Orthorhombic NbAg5 from first principles

NbAg5 was built from NbPd5 (Cmmm; itself a constructed crystal) by replacing Pd by Ag.

How was it computed?
The geometry is from PBEsol (our DFT code, 420 eV cutoff) under symmetry constraints. Single-point runs followed with the hybrid HSE06 (our DFT code) and the hybrid HSEsol (our DFT code). Values from the machine-learned potential PET-OMat-S follow a separate relaxation.

Computing times, on virtual CPUs of a shared AMD EPYC server
Method | k-points | One run
PBEsol (our DFT code) | 10×10×9 | 52 s on 1 CPU
r2SCAN (VASP) | 10×10×9 | not given
HSE06 (our DFT code) | 8×8×7 | 64 s on 8 CPUs
HSEsol (our DFT code) | 8×8×7 | 1.7 min on 8 CPUs
RPA@r2SCAN (VASP) | n/a | not given
PET-OMat-S | n/a | under 1 s on 1 CPU
PBEsol+DMFT (w2dynamics) | 10×8×8 | not given
One run is the wall time to compute the 6-atom cell from scratch, at fixed geometry with those k-points, plus any analysis of its bands, orbitals and charges, which differs between methods. The RPA's time for a cell covers about twenty starts of its program, on the primitive cell and several k-meshes, which count as one run. DMFT's k-points and times are for primitive cells, which can have fewer atoms, and one run covers its bands and all the iterations of its loop.

HSE06 tends to make a metal's bands too wide and its moments too large, so a GGA is often nearer to measurement. HSEsol tends to make a metal's bands too wide and its moments too large, so a GGA is often nearer to measurement. HSEsol is HSE06's screened hybrid on PBEsol in place of PBE. The density of states is a broadened average over interpolated bands, and can be 20% or more from the value at the Fermi level itself.

Where are the atoms?
data_NbAg5
_symmetry_space_group_name_H-M 'Cmmm'
_symmetry_Int_Tables_number 65
_cell_length_a 4.262
_cell_length_b 12.254
_cell_length_c 3.889
_cell_angle_alpha 90
_cell_angle_beta 90
_cell_angle_gamma 90
loop_
_atom_site_label
_atom_site_fract_x
_atom_site_fract_y
_atom_site_fract_z
Nb1 0 0 0
Ag1 0 0.5 0.5
Ag2 0 0.335 0
Ag3 0 0.1673 0.5

What is known of its stability?
At 0 K, PBEsol finds no imaginary vibration at the zone centre. In PBEsol it is unstable against its elements. The RPA's numerical error is about 5 meV per atom in a crystal with a clear gap and 15 in one without, or at times three times that, so it doesn't resolve smaller differences. In RPA@r2SCAN (VASP), at the PBEsol geometry and so with some strain energy, this crystal's formation energy from the elements is 0.319 eV/atom.

What does the calculation predict?
Property | Method and value
Formation energy (eV/atom) | PBEsol gives 0.293, PET-OMat-S gives 0.277
Volume per atom (Å³) | PBEsol gives 16.93, PET-OMat-S gives 18.05
Bulk modulus (GPa) | PBEsol gives 132, PET-OMat-S gives 101
Density of states at E_F (states/eV per atom) | PBEsol gives 0.92, HSE06 gives 0.57, HSEsol gives 0.57
Shear modulus (GPa) | PBEsol gives 31, PET-OMat-S gives 28
Debye temperature from elasticity (K) | PBEsol gives 227, PET-OMat-S gives 218
Highest phonon at Γ (cm⁻¹) | PBEsol gives 178, PET-OMat-S gives 166

It has no band gap in PBEsol. It has none in HSE06 or HSEsol either. Dynamical mean-field theory (PBEsol+DMFT in w2dynamics; U = 3 eV and J = 0.48 eV on Nb d) describes the paramagnet at 600 K. Such results depend on U and J. The paramagnet is a metal whose quasiparticles are damped, so its mass enhancement is rough. It has a mass enhancement of 1.8 and unscreened d moments of up to 1.2 μB.